Relaxed surfaces of CaGeB2O6 (R-3)

Miller indices refer to the conventional cell with roughly a = 4.8 Å, c = 15.5 Å. A slab's termination, or an adsorbate's site, needn't be the most stable one. Unless it was free, the lattice is the bulk crystal's, which may come from another functional.

A (10-14) slab with H2O added as an adsorbate (12 B, 6 Ca, 6 Ge, 2 H and 37 O atoms), relaxed in r2SCAN with the first 20 atoms held:
63
Lattice="4.7081 7.5302 0 -4.7081 7.5302 0 0 0 22.7068" pbc="T T F"
O -0.335 7.11 6.529
O 4.372 7.111 6.529
O 1.002 3.456 6.667
O 1.003 10.982 6.667
B 0.071 0.701 7.09
B 0.072 8.23 7.091
O -1.282 4.035 7.211
Ca -2.372 6.236 7.157
Ca 2.336 6.235 7.155
O -3.227 8.48 7.175
O 1.482 8.478 7.18
O -1.281 11.563 7.208
B 0.09 4.125 7.438
B 0.09 11.653 7.436
Ge -2.342 10.061 7.492
Ge 2.366 10.06 7.494
O -0.758 1.592 7.82
O -0.759 9.121 7.821
O 0.574 5.014 8.372
O 0.574 12.544 8.369
O -2.818 10.249 9.232
O 1.861 10.254 9.229
O -1.524 6.325 9.436
O 3.172 6.346 9.396
O -3.729 7.018 10.026
B -2.333 11.265 10.047
B 2.361 11.261 10.043
Ca 0.004 1.631 10.069
Ge -0.006 5.401 10.116
O 0.967 7.016 10.055
Ca -0.051 9.166 10.129
Ge -0.005 12.954 10.091
O -0.986 3.793 10.179
B -2.367 7.074 10.213
B 2.329 7.09 10.164
O -0.974 11.345 10.174
O 1.526 4.476 10.807
O 1.516 12.018 10.8
O 2.836 8.105 10.971
O -1.866 8.035 11.061
O -0.599 13.353 11.831
O -0.525 5.73 11.903
O 0.747 1.687 12.274
O 0.81 9.282 12.39
Ge 2.363 8.328 12.7
B -0.062 6.693 12.784
Ge -2.377 8.318 12.841
B -0.082 14.232 12.754
O -1.441 9.917 12.904
O -1.434 2.395 13.01
Ca -2.406 4.603 13.002
Ca 2.407 4.589 13.012
O -3.429 6.752 12.985
O 1.318 6.81 12.989
B -0.021 2.532 13.086
B -0.061 10.16 13.09
O -0.959 7.375 13.544
O 3.745 7.42 13.539
O 0.319 11.272 13.696
O 0.539 3.457 13.87
H 1.343 2.16 14.667
O -2.975 8.767 14.761
H -3.729 8.184 14.935

A (10-14) slab with H2O added as an adsorbate (12 B, 6 Ca, 6 Ge, 2 H and 37 O atoms), relaxed in r2SCAN with the first 20 atoms held:
63
Lattice="4.7081 7.5302 0 -4.7081 7.5302 0 0 0 22.7068" pbc="T T F"
O -0.335 7.11 6.529
O 4.372 7.111 6.529
O 1.002 3.456 6.667
O 1.003 10.982 6.667
B 0.071 0.701 7.09
B 0.072 8.23 7.091
O -1.282 4.035 7.211
Ca -2.372 6.236 7.157
Ca 2.336 6.235 7.155
O -3.227 8.48 7.175
O 1.482 8.478 7.18
O -1.281 11.563 7.208
B 0.09 4.125 7.438
B 0.09 11.653 7.436
Ge -2.342 10.061 7.492
Ge 2.366 10.06 7.494
O -0.758 1.592 7.82
O -0.759 9.121 7.821
O 0.574 5.014 8.372
O 0.574 12.544 8.369
O -2.83 10.259 9.232
O 1.873 10.259 9.228
O -1.529 6.296 9.395
O 3.17 6.356 9.409
O -3.73 7.023 9.997
B 2.366 11.271 10.048
Ca -0.016 1.641 10.081
Ge -0.003 5.395 10.123
O 0.959 7.017 10.054
B -2.369 7.062 10.135
Ca 0.001 9.19 10.116
B -2.341 11.268 10.054
Ge -0.006 12.952 10.092
O -0.982 3.792 10.185
B 2.321 7.093 10.179
O -0.98 11.343 10.183
O 1.525 4.481 10.821
O 1.513 12.022 10.795
O -1.857 8.057 10.952
O 2.811 8.114 10.993
O -0.572 13.368 11.825
O -0.57 5.763 11.881
O 0.745 1.655 12.324
O 0.797 9.308 12.423
Ge -2.371 8.276 12.672
Ge 2.351 8.321 12.738
B -0.087 6.696 12.771
B -0.09 14.25 12.766
O -1.509 9.862 12.921
O -3.429 6.794 13.003
O 1.285 6.806 13.003
O -1.426 2.367 13.074
Ca -2.498 4.573 13.092
Ca 2.461 4.583 13.066
B -0.128 10.14 13.104
B -0.007 2.52 13.15
O -0.98 7.425 13.513
O 3.707 7.378 13.549
O 0.163 11.288 13.688
O 0.552 3.514 13.827
H -0.467 4.331 14.755
O -1.282 4.829 15.079
H -1.009 5.72 15.314

A (10-14) slab with H2O added as an adsorbate (12 B, 6 Ca, 6 Ge, 2 H and 37 O atoms), relaxed in r2SCAN with the first 20 atoms held:
63
Lattice="4.7081 7.5302 0 -4.7081 7.5302 0 0 0 22.7068" pbc="T T F"
O -0.335 7.11 6.529
O 4.372 7.111 6.529
O 1.002 3.456 6.667
O 1.003 10.982 6.667
B 0.071 0.701 7.09
B 0.072 8.23 7.091
O -1.282 4.035 7.211
Ca -2.372 6.236 7.157
Ca 2.336 6.235 7.155
O -3.227 8.48 7.175
O 1.482 8.478 7.18
O -1.281 11.563 7.208
B 0.09 4.125 7.438
B 0.09 11.653 7.436
Ge -2.342 10.061 7.492
Ge 2.366 10.06 7.494
O -0.758 1.592 7.82
O -0.759 9.121 7.821
O 0.574 5.014 8.372
O 0.574 12.544 8.369
O -2.81 10.243 9.235
O 1.847 10.249 9.227
O 3.163 6.36 9.388
O -1.524 6.32 9.457
O -3.73 7.025 10.009
B -2.332 11.269 10.041
B 2.353 11.254 10.037
Ca 0.018 1.633 10.07
Ge -0.011 5.395 10.123
O 0.96 7.016 10.078
Ge -0.005 12.969 10.073
O -0.992 3.785 10.173
B -2.369 7.068 10.241
B 2.323 7.103 10.16
Ca -0.098 9.166 10.161
O -0.976 11.366 10.157
O 1.524 4.468 10.81
O 1.509 12.018 10.792
O 2.839 8.122 10.959
O -1.877 8.002 11.108
O -0.593 13.37 11.812
O -0.509 5.678 11.937
O 0.748 1.713 12.299
O 0.859 9.297 12.399
Ge 2.372 8.318 12.691
O -1.396 9.935 12.731
B -0.067 14.255 12.737
B -0.036 6.663 12.79
O -3.422 6.75 12.939
Ge -2.37 8.326 12.937
O -1.422 2.422 13.037
Ca -2.465 4.635 12.98
Ca 2.533 4.604 12.955
O 1.346 6.785 12.966
B -0.055 10.177 13.039
B -0.042 2.458 13.121
O 3.751 7.441 13.508
O -0.907 7.364 13.556
O 0.275 11.29 13.681
O 0.558 3.359 14.019
H 1.17 2.732 14.521
O -2.834 8.81 14.663
H -2.108 8.575 15.246

A (10-14) slab with NH3 added as an adsorbate (12 B, 6 Ca, 6 Ge, 3 H, 1 N and 36 O atoms), relaxed in r2SCAN with the first 20 atoms held:
64
Lattice="4.7081 7.5302 0 -4.7081 7.5302 0 0 0 22.7068" pbc="T T F"
O -0.335 7.11 6.529
O 4.372 7.111 6.529
O 1.002 3.456 6.667
O 1.003 10.982 6.667
B 0.071 0.701 7.09
B 0.072 8.23 7.091
O -1.282 4.035 7.211
Ca -2.372 6.236 7.157
Ca 2.336 6.235 7.155
O -3.227 8.48 7.175
O 1.482 8.478 7.18
O -1.281 11.563 7.208
B 0.09 4.125 7.438
B 0.09 11.653 7.436
Ge -2.342 10.061 7.492
Ge 2.366 10.06 7.494
O -0.758 1.592 7.82
O -0.759 9.121 7.821
O 0.574 5.014 8.372
O 0.574 12.544 8.369
O -2.831 10.259 9.231
O 1.875 10.26 9.229
O -1.529 6.302 9.396
O 3.171 6.35 9.406
O -3.731 7.023 10
O 0.962 7.019 10.048
Ca -0.014 1.643 10.084
Ge -0.003 5.399 10.119
B -2.37 7.065 10.14
Ca 0 9.189 10.114
B -2.34 11.27 10.052
B 2.366 11.272 10.05
Ge -0.005 12.95 10.094
O -0.981 3.795 10.189
B 2.324 7.091 10.173
O -0.979 11.342 10.182
O 1.525 4.484 10.816
O 1.514 12.022 10.798
O -1.86 8.061 10.958
O 2.817 8.108 10.988
O -0.574 13.361 11.827
O -0.569 5.774 11.875
O 0.744 1.66 12.333
O 0.787 9.292 12.409
Ge -2.375 8.279 12.678
Ge 2.351 8.318 12.73
B -0.089 6.701 12.774
B -0.092 14.243 12.768
O -1.505 9.863 12.946
O -3.431 6.792 13.002
O 1.282 6.809 13.006
O -1.438 2.36 13.074
B -0.016 2.543 13.142
Ca -2.455 4.58 13.09
Ca 2.433 4.583 13.056
B -0.117 10.135 13.105
O -0.99 7.412 13.524
O 3.704 7.372 13.55
O 0.201 11.272 13.694
O 0.512 3.564 13.789
H -0.653 4.408 15.167
N -1.526 4.909 15.358
H -1.297 5.88 15.542
H -1.951 4.524 16.191

A (10-14) slab with NH3 added as an adsorbate (12 B, 6 Ca, 6 Ge, 3 H, 1 N and 36 O atoms), relaxed in r2SCAN with the first 20 atoms held:
64
Lattice="4.7081 7.5302 0 -4.7081 7.5302 0 0 0 22.7068" pbc="T T F"
O -0.335 7.11 6.529
O 4.372 7.111 6.529
O 1.002 3.456 6.667
O 1.003 10.982 6.667
B 0.071 0.701 7.09
B 0.072 8.23 7.091
O -1.282 4.035 7.211
Ca -2.372 6.236 7.157
Ca 2.336 6.235 7.155
O -3.227 8.48 7.175
O 1.482 8.478 7.18
O -1.281 11.563 7.208
B 0.09 4.125 7.438
B 0.09 11.653 7.436
Ge -2.342 10.061 7.492
Ge 2.366 10.06 7.494
O -0.758 1.592 7.82
O -0.759 9.121 7.821
O 0.574 5.014 8.372
O 0.574 12.544 8.369
O 1.886 10.246 9.23
O -2.846 10.25 9.229
O -1.531 6.34 9.392
O 3.182 6.347 9.445
B -2.335 3.734 10.038
O -3.732 7.022 10.043
O 0.974 7.019 10.043
B -2.348 11.259 10.043
Ca -0.056 1.629 10.131
Ge -0.004 5.418 10.095
Ca 0.012 9.166 10.09
Ge -0.009 12.942 10.108
O -0.978 3.808 10.17
B -2.371 7.088 10.158
B 2.336 7.084 10.233
O -0.987 11.33 10.182
O 1.514 4.482 10.801
O 1.521 12.01 10.792
O -1.858 8.093 10.973
O 2.828 8.05 11.085
O -0.609 5.793 11.832
O -0.524 13.288 11.885
O 0.753 9.245 12.32
O 0.806 1.722 12.381
B -0.08 6.673 12.75
Ge -2.338 8.31 12.702
B -0.057 14.221 12.79
Ge 2.316 8.321 12.875
O -1.42 2.391 12.951
Ca -2.341 4.581 12.976
Ca 2.347 4.592 12.995
O 1.282 6.724 12.953
O -3.387 6.799 13.003
O -1.451 9.901 13.032
B -0.031 2.615 13.104
B -0.041 10.097 13.104
O -0.955 7.394 13.536
O 3.75 7.351 13.572
O 0.391 3.699 13.733
O 0.45 11.107 13.816
N 1.757 8.676 14.827
H 1.439 9.645 14.91
H 0.986 8.055 15.052
H 2.55 8.495 15.431

A (10-14) slab (12 B, 6 Ca, 6 Ge and 36 O atoms), relaxed in r2SCAN with the first 20 atoms held:
60
Lattice="4.7081 7.5302 0 -4.7081 7.5302 0 0 0 22.7068" pbc="T T F"
O -0.335 7.11 6.529
O 4.372 7.111 6.529
O 1.002 3.456 6.667
O 1.003 10.982 6.667
B 0.071 0.701 7.09
B 0.072 8.23 7.091
O -1.282 4.035 7.211
Ca -2.372 6.236 7.157
Ca 2.336 6.235 7.155
O -3.227 8.48 7.175
O 1.482 8.478 7.18
O -1.281 11.563 7.208
B 0.09 4.125 7.438
B 0.09 11.653 7.436
Ge -2.342 10.061 7.492
Ge 2.366 10.06 7.494
O -0.758 1.592 7.82
O -0.759 9.121 7.821
O 0.574 5.014 8.372
O 0.574 12.544 8.369
O -2.835 10.261 9.228
O 1.874 10.26 9.23
O -1.532 6.333 9.4
O 3.175 6.333 9.398
O -3.739 7.021 10.022
O 0.969 7.02 10.024
B -2.341 11.269 10.049
B 2.367 11.27 10.049
Ca -0.006 1.647 10.103
Ge -0.005 5.41 10.104
Ca -0.005 9.176 10.103
Ge -0.005 12.941 10.103
O -0.98 3.801 10.185
B -2.378 7.082 10.158
B 2.33 7.082 10.157
O -0.98 11.331 10.183
O 1.522 4.487 10.809
O 1.522 12.019 10.808
O -1.884 8.091 10.978
O 2.825 8.091 10.978
O -0.584 5.807 11.837
O -0.583 13.337 11.836
O 0.749 1.7 12.386
O 0.749 9.23 12.386
Ge -2.376 8.291 12.714
Ge 2.332 8.291 12.713
B -0.1 6.697 12.77
B -0.1 14.228 12.769
O -3.436 6.787 12.997
O 1.272 6.787 12.998
O -1.491 9.873 13.03
O 3.217 9.873 13.028
B -0.081 2.591 13.116
Ca -2.345 4.585 13.052
Ca 2.362 4.586 13.051
B -0.081 10.121 13.117
O -1.012 7.368 13.54
O 3.696 7.368 13.539
O 0.326 3.711 13.679
O 0.327 11.24 13.679
